Relaxed structures from a DFT study of these cases:
- the reaction tBuCOOH → C5H9O2* + H* (by C-H scission; tBuCOOH = pivalic acid) on bare Mo(110)
- the reaction tBuCOOH → C5H9O* + O* + H* (in which further bonds part too; tBuCOOH = pivalic acid) on bare Mo(110)
- pivalic acid adsorbed on bare Mo(110)

They can include metastable forms and reference structures, such as a clean host or a free molecule. Learned potentials proposed many of the starting structures, and made any amorphous part.

A slab (C5H10Mo64O2), relaxed in r2SCAN+rVV10 with the first 32 atoms held:
81
Lattice="10.8912 0 0 -3.6304 10.2683 0 0 0 27.5" pbc="T T F"
Mo 0.908 1.284 6
Mo 3.63 1.284 6
Mo 6.353 1.284 6
Mo 9.076 1.284 6
Mo 0 3.851 6
Mo 2.723 3.851 6
Mo 5.446 3.851 6
Mo 8.168 3.851 6
Mo -0.908 6.418 6
Mo 1.815 6.418 6
Mo 4.538 6.418 6
Mo 7.261 6.418 6
Mo -1.815 8.985 6
Mo 0.908 8.985 6
Mo 3.63 8.985 6
Mo 6.353 8.985 6
Mo 0 0 8.223
Mo 2.723 0 8.223
Mo 5.446 0 8.223
Mo 8.168 0 8.223
Mo -0.908 2.567 8.223
Mo 1.815 2.567 8.223
Mo 4.538 2.567 8.223
Mo 7.261 2.567 8.223
Mo -1.815 5.134 8.223
Mo 0.908 5.134 8.223
Mo 3.63 5.134 8.223
Mo 6.353 5.134 8.223
Mo -2.723 7.701 8.223
Mo 0 7.701 8.223
Mo 2.723 7.701 8.223
Mo 5.446 7.701 8.223
Mo 6.354 1.287 10.448
Mo 2.705 3.838 10.429
Mo 8.168 3.85 10.442
Mo 0.916 8.979 10.446
Mo 6.37 9.001 10.42
Mo 0.907 1.285 10.457
Mo 3.628 1.285 10.456
Mo 9.071 1.284 10.459
Mo -0.001 3.849 10.455
Mo 5.441 3.861 10.468
Mo -0.909 6.418 10.453
Mo 1.815 6.42 10.465
Mo 4.525 6.416 10.461
Mo 7.247 6.421 10.463
Mo -1.817 8.982 10.453
Mo 3.64 8.977 10.472
Mo 0.003 0.002 12.575
Mo 2.714 0.004 12.585
Mo 5.459 0.004 12.586
Mo 8.172 0.013 12.578
Mo -0.905 2.575 12.585
Mo 1.812 2.574 12.591
Mo 4.532 2.552 12.573
Mo 7.237 2.59 12.593
Mo 0.931 5.115 12.587
Mo 3.59 5.121 12.615
Mo 6.418 5.093 12.633
Mo 9.058 5.145 12.581
Mo 0.009 7.689 12.586
Mo 8.152 7.714 12.594
Mo 5.47 7.732 12.655
Mo 2.628 7.77 12.688
O 4.973 5.946 14.038
C 4.793 7.238 14.655
O 3.372 7.44 14.762
H 2.952 6.716 15.259
H 7.449 7.754 15.265
H 7.143 6.032 15.576
H 5.741 9.492 15.846
C 6.948 7.045 15.937
C 5.455 7.349 16.027
C 5.262 8.782 16.528
H 4.86 5.329 16.608
H 4.205 9.043 16.602
H 7.405 7.151 16.923
C 4.802 6.348 16.996
H 3.756 6.595 17.198
H 5.717 8.893 17.514
H 5.32 6.373 17.956

A slab (C5H10Mo64O2), relaxed in r2SCAN+rVV10 with the first 32 atoms held:
81
Lattice="10.8912 0 0 -3.6304 10.2683 0 0 0 27.5" pbc="T T F"
Mo 0.908 1.284 6
Mo 3.63 1.284 6
Mo 6.353 1.284 6
Mo 9.076 1.284 6
Mo 0 3.851 6
Mo 2.723 3.851 6
Mo 5.446 3.851 6
Mo 8.168 3.851 6
Mo -0.908 6.418 6
Mo 1.815 6.418 6
Mo 4.538 6.418 6
Mo 7.261 6.418 6
Mo -1.815 8.985 6
Mo 0.908 8.985 6
Mo 3.63 8.985 6
Mo 6.353 8.985 6
Mo 0 0 8.223
Mo 2.723 0 8.223
Mo 5.446 0 8.223
Mo 8.168 0 8.223
Mo -0.908 2.567 8.223
Mo 1.815 2.567 8.223
Mo 4.538 2.567 8.223
Mo 7.261 2.567 8.223
Mo -1.815 5.134 8.223
Mo 0.908 5.134 8.223
Mo 3.63 5.134 8.223
Mo 6.353 5.134 8.223
Mo -2.723 7.701 8.223
Mo 0 7.701 8.223
Mo 2.723 7.701 8.223
Mo 5.446 7.701 8.223
Mo 2.724 3.851 10.443
Mo 8.185 3.862 10.428
Mo 4.537 6.414 10.447
Mo 0.891 8.969 10.419
Mo 6.345 8.99 10.445
Mo 0.909 1.283 10.452
Mo 3.644 1.281 10.463
Mo 6.366 1.284 10.46
Mo 9.077 1.281 10.466
Mo 5.45 3.84 10.469
Mo 0.001 3.852 10.455
Mo -0.907 6.417 10.457
Mo 1.821 6.416 10.46
Mo 7.263 6.416 10.456
Mo -1.814 8.988 10.454
Mo 3.621 8.991 10.471
Mo 10.882 0.011 12.586
Mo 1.833 2.555 12.581
Mo 4.473 2.605 12.635
Mo 7.298 2.577 12.614
Mo 9.959 2.585 12.589
Mo 0.904 5.124 12.588
Mo 3.652 5.11 12.593
Mo 6.36 5.146 12.575
Mo 9.078 5.126 12.589
Mo -2.715 7.695 12.587
Mo -0.003 7.699 12.573
Mo 2.719 7.686 12.578
Mo 5.433 7.693 12.585
Mo -0.893 10.256 12.594
Mo 1.793 10.236 12.653
Mo 4.633 10.199 12.686
O 5.916 1.75 14.042
C 6.102 0.456 14.653
O 7.524 0.259 14.761
H 7.941 0.986 15.256
H -0.183 10.192 15.253
H 3.747 1.644 15.586
H 1.527 8.455 15.817
C 3.945 0.628 15.935
C 5.439 0.328 16.023
C 2.007 9.157 16.505
H 6.022 2.343 16.632
H 3.064 8.898 16.57
H 3.486 0.507 16.919
C 6.087 1.318 17.005
H 7.135 1.074 17.202
H 1.557 9.032 17.492
H 5.571 1.276 17.965

A slab (C5H10Mo64O2), relaxed in r2SCAN+rVV10 with the first 32 atoms held:
81
Lattice="10.8912 0 0 -3.6304 10.2683 0 0 0 27.5" pbc="T T F"
Mo 0.908 1.284 6
Mo 3.63 1.284 6
Mo 6.353 1.284 6
Mo 9.076 1.284 6
Mo 0 3.851 6
Mo 2.723 3.851 6
Mo 5.446 3.851 6
Mo 8.168 3.851 6
Mo -0.908 6.418 6
Mo 1.815 6.418 6
Mo 4.538 6.418 6
Mo 7.261 6.418 6
Mo -1.815 8.985 6
Mo 0.908 8.985 6
Mo 3.63 8.985 6
Mo 6.353 8.985 6
Mo 0 0 8.223
Mo 2.723 0 8.223
Mo 5.446 0 8.223
Mo 8.168 0 8.223
Mo -0.908 2.567 8.223
Mo 1.815 2.567 8.223
Mo 4.538 2.567 8.223
Mo 7.261 2.567 8.223
Mo -1.815 5.134 8.223
Mo 0.908 5.134 8.223
Mo 3.63 5.134 8.223
Mo 6.353 5.134 8.223
Mo -2.723 7.701 8.223
Mo 0 7.701 8.223
Mo 2.723 7.701 8.223
Mo 5.446 7.701 8.223
Mo 6.35 1.288 10.449
Mo -0.91 6.419 10.45
Mo 1.809 6.421 10.44
Mo 0.911 8.982 10.441
Mo 0.899 1.287 10.456
Mo 3.625 1.287 10.455
Mo 9.076 1.286 10.456
Mo 0.005 3.844 10.455
Mo 2.722 3.841 10.464
Mo 5.457 3.848 10.452
Mo 8.169 3.849 10.454
Mo 4.538 6.419 10.459
Mo 7.261 6.419 10.456
Mo -1.815 8.984 10.456
Mo 3.632 8.985 10.453
Mo 6.355 8.987 10.46
Mo 3.634 5.191 12.537
Mo -0.915 10.228 12.546
Mo 8.165 0.006 12.587
Mo 4.562 2.514 12.633
Mo -0.889 2.564 12.589
Mo 1.8 2.615 12.647
Mo 7.227 2.573 12.603
Mo 6.36 5.13 12.6
Mo 9.074 5.127 12.59
Mo 0.899 5.154 12.582
Mo 0.01 7.688 12.588
Mo 2.71 7.718 12.589
Mo 5.459 7.705 12.595
Mo 8.153 7.693 12.591
Mo 1.817 10.258 12.586
Mo 7.256 10.267 12.593
O 3.28 2.684 14.434
H 5.389 3.293 15.029
H 0.928 2.334 15.557
C 3.609 2.998 15.603
H 1.605 4.763 15.632
O 4.85 3.285 15.879
H 1.81 1.117 16.489
C 1.454 2.149 16.497
C 2.075 4.585 16.604
C 2.601 3.138 16.709
H 2.878 5.312 16.739
H 0.735 2.26 17.311
H 1.324 4.742 17.379
H 3.682 1.912 18.146
C 3.265 2.917 18.07
H 4.063 3.636 18.248
H 2.512 3.035 18.85

A slab (C5H10Mo64O2), relaxed in r2SCAN+rVV10 with the first 32 atoms held:
81
Lattice="10.8912 0 0 -3.6304 10.2683 0 0 0 27.5" pbc="T T F"
Mo 0.908 1.284 6
Mo 3.63 1.284 6
Mo 6.353 1.284 6
Mo 9.076 1.284 6
Mo 0 3.851 6
Mo 2.723 3.851 6
Mo 5.446 3.851 6
Mo 8.168 3.851 6
Mo -0.908 6.418 6
Mo 1.815 6.418 6
Mo 4.538 6.418 6
Mo 7.261 6.418 6
Mo -1.815 8.985 6
Mo 0.908 8.985 6
Mo 3.63 8.985 6
Mo 6.353 8.985 6
Mo 0 0 8.223
Mo 2.723 0 8.223
Mo 5.446 0 8.223
Mo 8.168 0 8.223
Mo -0.908 2.567 8.223
Mo 1.815 2.567 8.223
Mo 4.538 2.567 8.223
Mo 7.261 2.567 8.223
Mo -1.815 5.134 8.223
Mo 0.908 5.134 8.223
Mo 3.63 5.134 8.223
Mo 6.353 5.134 8.223
Mo -2.723 7.701 8.223
Mo 0 7.701 8.223
Mo 2.723 7.701 8.223
Mo 5.446 7.701 8.223
Mo 0.907 1.278 10.447
Mo 0.002 3.846 10.447
Mo 1.817 6.416 10.449
Mo 4.544 6.419 10.446
Mo 7.261 6.418 10.447
Mo -1.816 8.984 10.448
Mo 3.632 1.283 10.453
Mo 6.353 1.285 10.46
Mo 9.076 1.286 10.457
Mo 5.446 3.849 10.451
Mo 2.709 3.86 10.454
Mo 8.168 3.853 10.46
Mo -0.893 6.408 10.463
Mo 0.905 8.987 10.46
Mo 3.628 8.983 10.458
Mo 6.352 8.986 10.453
Mo 2.725 0.005 12.592
Mo 5.451 0.008 12.597
Mo 8.167 0.002 12.594
Mo 1.808 2.564 12.577
Mo 4.531 2.57 12.596
Mo 7.255 2.561 12.594
Mo 9.977 2.55 12.58
Mo 3.639 5.141 12.573
Mo 6.347 5.133 12.591
Mo 9.052 5.132 12.566
Mo -0.008 7.728 12.568
Mo 2.739 7.717 12.574
Mo 5.452 7.695 12.586
Mo 8.164 7.703 12.583
Mo -3.625 10.267 12.586
Mo 0.932 5.116 12.694
O 0.602 5.473 14.784
H 2.462 4.107 14.895
O 2.26 4.404 15.835
C 1.224 5.202 15.822
H -0.836 6.933 16.295
H 1.539 7.787 16.33
H -1.25 5.375 17.017
C 0.869 5.863 17.128
C -0.609 6.254 17.118
H 2.808 6.879 17.173
C 1.747 7.132 17.179
H -0.855 6.752 18.057
H 1.524 7.678 18.098
H 0.606 4.028 18.264
H 2.244 4.687 18.341
C 1.188 4.95 18.312
H 0.934 5.466 19.238

A slab (C5H10Mo64O2), relaxed in r2SCAN+rVV10 with the first 32 atoms held:
81
Lattice="10.8912 0 0 -3.6304 10.2683 0 0 0 27.5" pbc="T T F"
Mo 0.908 1.284 6
Mo 3.63 1.284 6
Mo 6.353 1.284 6
Mo 9.076 1.284 6
Mo 0 3.851 6
Mo 2.723 3.851 6
Mo 5.446 3.851 6
Mo 8.168 3.851 6
Mo -0.908 6.418 6
Mo 1.815 6.418 6
Mo 4.538 6.418 6
Mo 7.261 6.418 6
Mo -1.815 8.985 6
Mo 0.908 8.985 6
Mo 3.63 8.985 6
Mo 6.353 8.985 6
Mo 0 0 8.223
Mo 2.723 0 8.223
Mo 5.446 0 8.223
Mo 8.168 0 8.223
Mo -0.908 2.567 8.223
Mo 1.815 2.567 8.223
Mo 4.538 2.567 8.223
Mo 7.261 2.567 8.223
Mo -1.815 5.134 8.223
Mo 0.908 5.134 8.223
Mo 3.63 5.134 8.223
Mo 6.353 5.134 8.223
Mo -2.723 7.701 8.223
Mo 0 7.701 8.223
Mo 2.723 7.701 8.223
Mo 5.446 7.701 8.223
Mo 0.901 1.285 10.44
Mo 8.179 3.871 10.43
Mo 4.536 6.415 10.449
Mo 0.901 8.969 10.433
Mo 3.641 1.273 10.471
Mo 6.347 1.28 10.473
Mo 9.071 1.283 10.452
Mo 2.736 3.844 10.454
Mo 5.443 3.845 10.464
Mo 0.003 3.852 10.454
Mo -0.907 6.419 10.459
Mo 1.822 6.413 10.457
Mo 7.258 6.423 10.453
Mo -1.821 8.988 10.459
Mo 3.625 8.987 10.459
Mo 6.344 8.993 10.454
Mo -0.948 10.243 12.548
Mo 10.845 0.012 12.584
Mo -0.885 2.558 12.571
Mo 1.817 2.556 12.581
Mo 7.315 2.626 12.577
Mo 0.913 5.128 12.584
Mo 3.657 5.101 12.6
Mo 6.344 5.149 12.578
Mo -1.803 5.166 12.574
Mo 0.003 7.709 12.576
Mo 2.709 7.696 12.583
Mo 5.433 7.696 12.579
Mo 8.164 7.689 12.588
Mo 4.495 10.236 12.639
Mo 5.495 0.006 12.682
Mo 4.478 2.558 12.673
O 5.058 1.189 14.362
C 6.378 0.908 14.648
O 7.112 2.172 14.709
H 6.569 2.819 15.194
H 2.492 8.442 15.223
H 4.784 9.447 15.348
H 1.078 9.317 15.833
C 6.581 0.162 15.978
C 2.142 9.137 15.997
H 8.678 0.741 16.144
C 4.433 10.108 16.152
H 5.058 1.368 16.971
H 2.268 8.641 16.962
C 6.096 1.066 17.124
H 4.596 9.584 17.097
H 6.719 1.958 17.226
H 6.156 0.525 18.069

A slab (C5H10Mo64O2), relaxed in r2SCAN+rVV10 with the first 32 atoms held:
81
Lattice="10.8912 0 0 -3.6304 10.2683 0 0 0 27.5" pbc="T T F"
Mo 0.908 1.284 6
Mo 3.63 1.284 6
Mo 6.353 1.284 6
Mo 9.076 1.284 6
Mo 0 3.851 6
Mo 2.723 3.851 6
Mo 5.446 3.851 6
Mo 8.168 3.851 6
Mo -0.908 6.418 6
Mo 1.815 6.418 6
Mo 4.538 6.418 6
Mo 7.261 6.418 6
Mo -1.815 8.985 6
Mo 0.908 8.985 6
Mo 3.63 8.985 6
Mo 6.353 8.985 6
Mo 0 0 8.223
Mo 2.723 0 8.223
Mo 5.446 0 8.223
Mo 8.168 0 8.223
Mo -0.908 2.567 8.223
Mo 1.815 2.567 8.223
Mo 4.538 2.567 8.223
Mo 7.261 2.567 8.223
Mo -1.815 5.134 8.223
Mo 0.908 5.134 8.223
Mo 3.63 5.134 8.223
Mo 6.353 5.134 8.223
Mo -2.723 7.701 8.223
Mo 0 7.701 8.223
Mo 2.723 7.701 8.223
Mo 5.446 7.701 8.223
Mo 5.44 3.852 10.45
Mo -0.913 6.423 10.441
Mo 7.265 6.415 10.442
Mo -1.817 8.987 10.45
Mo 0.907 1.283 10.456
Mo 3.632 1.283 10.453
Mo 6.351 1.283 10.455
Mo 9.074 1.282 10.459
Mo 2.73 3.84 10.453
Mo 8.169 3.85 10.455
Mo -0.001 3.851 10.459
Mo 1.825 6.42 10.463
Mo 4.533 6.421 10.456
Mo 0.915 8.982 10.455
Mo 3.625 8.992 10.456
Mo 6.354 8.985 10.457
Mo 0.856 5.109 12.532
Mo 5.481 7.721 12.547
Mo 0 0.018 12.591
Mo 2.73 0.003 12.589
Mo 8.167 0.006 12.593
Mo 1.823 2.562 12.599
Mo 4.522 2.596 12.603
Mo 7.253 2.567 12.588
Mo 9.984 2.553 12.595
Mo 3.691 5.131 12.636
Mo 6.362 5.137 12.588
Mo 9.056 5.138 12.594
Mo -2.706 7.693 12.588
Mo -0.024 7.702 12.583
Mo 2.675 7.7 12.642
Mo 1.824 10.253 12.59
O 3.089 6.283 14.432
H 3.212 4.095 15.037
H 0.743 7.514 15.479
C 2.887 5.873 15.6
H 2.997 8.606 15.624
O 3.029 4.609 15.883
H 0.358 6.062 16.422
C 0.907 7.006 16.435
C 3.157 8.125 16.592
C 2.413 6.79 16.693
H 4.232 7.994 16.734
H 0.502 7.637 17.228
H 2.785 8.797 17.366
C 2.626 6.153 18.066
H 2.07 5.222 18.167
H 3.682 5.944 18.247
H 2.279 6.847 18.832

A slab (C5H10Mo64O2), relaxed in r2SCAN+rVV10 with the first 32 atoms held:
81
Lattice="10.8912 0 0 -3.6304 10.2683 0 0 0 27.5" pbc="T T F"
Mo 0.908 1.284 6
Mo 3.63 1.284 6
Mo 6.353 1.284 6
Mo 9.076 1.284 6
Mo 0 3.851 6
Mo 2.723 3.851 6
Mo 5.446 3.851 6
Mo 8.168 3.851 6
Mo -0.908 6.418 6
Mo 1.815 6.418 6
Mo 4.538 6.418 6
Mo 7.261 6.418 6
Mo -1.815 8.985 6
Mo 0.908 8.985 6
Mo 3.63 8.985 6
Mo 6.353 8.985 6
Mo 0 0 8.223
Mo 2.723 0 8.223
Mo 5.446 0 8.223
Mo 8.168 0 8.223
Mo -0.908 2.567 8.223
Mo 1.815 2.567 8.223
Mo 4.538 2.567 8.223
Mo 7.261 2.567 8.223
Mo -1.815 5.134 8.223
Mo 0.908 5.134 8.223
Mo 3.63 5.134 8.223
Mo 6.353 5.134 8.223
Mo -2.723 7.701 8.223
Mo 0 7.701 8.223
Mo 2.723 7.701 8.223
Mo 5.446 7.701 8.223
Mo 3.623 1.29 10.434
Mo 9.082 1.3 10.431
Mo 2.708 3.849 10.446
Mo 8.183 3.842 10.427
Mo -0.908 6.418 10.45
Mo 0.908 1.272 10.456
Mo 6.364 1.279 10.452
Mo 0.003 3.85 10.461
Mo 5.438 3.853 10.453
Mo 1.806 6.401 10.45
Mo 4.539 6.422 10.482
Mo 7.255 6.424 10.458
Mo -1.82 8.984 10.45
Mo 0.915 8.979 10.459
Mo 3.639 8.978 10.481
Mo 6.344 9.002 10.455
Mo 2.735 0.007 12.584
Mo 8.24 0.006 12.639
Mo 5.382 0.062 12.603
Mo 4.579 2.522 12.566
Mo 1.85 2.575 12.603
Mo 7.264 2.588 12.581
Mo 9.955 2.578 12.569
Mo -1.812 5.134 12.583
Mo 6.429 5.058 12.603
Mo 0.92 5.158 12.604
Mo -2.726 7.711 12.568
Mo -0.019 7.695 12.586
Mo -3.623 10.263 12.581
Mo 3.62 5.157 12.668
Mo 2.626 7.723 12.664
Mo 5.384 7.655 12.752
H 2.149 4.214 13.733
O 5.112 5.917 13.833
O 3.005 9.354 14.013
C 4.273 8.755 14.229
H 6.723 8.952 15.541
H 6.202 7.253 15.572
C 4.569 8.699 15.725
H 8.666 0.552 15.865
H 3.743 6.697 15.946
C 6.008 8.248 15.978
H 6.971 0.172 16.215
H 2.557 7.997 16.186
C 4.367 10.093 16.336
C 3.592 7.696 16.36
H 6.191 8.21 17.054
H 3.757 7.651 17.439
H 4.598 10.06 17.403

A slab (C5H10Mo64O2), relaxed in r2SCAN+rVV10 with the first 32 atoms held:
81
Lattice="10.8912 0 0 -3.6304 10.2683 0 0 0 27.5" pbc="T T F"
Mo 0.908 1.284 6
Mo 3.63 1.284 6
Mo 6.353 1.284 6
Mo 9.076 1.284 6
Mo 0 3.851 6
Mo 2.723 3.851 6
Mo 5.446 3.851 6
Mo 8.168 3.851 6
Mo -0.908 6.418 6
Mo 1.815 6.418 6
Mo 4.538 6.418 6
Mo 7.261 6.418 6
Mo -1.815 8.985 6
Mo 0.908 8.985 6
Mo 3.63 8.985 6
Mo 6.353 8.985 6
Mo 0 0 8.223
Mo 2.723 0 8.223
Mo 5.446 0 8.223
Mo 8.168 0 8.223
Mo -0.908 2.567 8.223
Mo 1.815 2.567 8.223
Mo 4.538 2.567 8.223
Mo 7.261 2.567 8.223
Mo -1.815 5.134 8.223
Mo 0.908 5.134 8.223
Mo 3.63 5.134 8.223
Mo 6.353 5.134 8.223
Mo -2.723 7.701 8.223
Mo 0 7.701 8.223
Mo 2.723 7.701 8.223
Mo 5.446 7.701 8.223
Mo 9.079 1.289 10.445
Mo 8.183 3.849 10.438
Mo -0.001 3.852 10.446
Mo 2.712 3.852 10.444
Mo 1.814 6.416 10.45
Mo 4.538 6.409 10.445
Mo -1.822 8.966 10.432
Mo 6.358 8.982 10.447
Mo 0.917 1.285 10.459
Mo 3.654 1.285 10.476
Mo 6.357 1.296 10.471
Mo 5.46 3.857 10.45
Mo -0.912 6.417 10.452
Mo 7.263 6.414 10.463
Mo 0.913 8.983 10.459
Mo 3.631 8.983 10.452
Mo 2.735 0.007 12.597
Mo 10.888 0.003 12.573
Mo 7.286 2.509 12.64
Mo 1.789 2.626 12.626
Mo 9.947 2.553 12.582
Mo 0.921 5.133 12.579
Mo 3.635 5.133 12.595
Mo 6.348 5.133 12.56
Mo 9.074 5.126 12.578
Mo -2.696 7.7 12.581
Mo -0.01 7.726 12.61
Mo 2.732 7.708 12.595
Mo 5.451 7.685 12.601
Mo 4.607 10.191 12.569
Mo 4.407 2.618 12.655
Mo 1.857 10.224 12.823
H 1.473 8.522 13.768
O 5.815 1.84 13.982
H 2.39 0.547 14.442
C 2.971 1.545 14.398
C 5.3 0.773 14.846
H 2.174 2.203 14.827
H 3.218 10.04 15.36
C 4.035 1.324 15.509
H 4.622 3.43 15.575
O 6.226 0.388 15.775
H -0.241 9.576 16.009
C 4.335 2.628 16.259
C 3.517 0.276 16.5
H 3.448 2.951 16.808
H 2.551 0.59 16.902
H 5.145 2.472 16.972
H 4.218 0.153 17.325
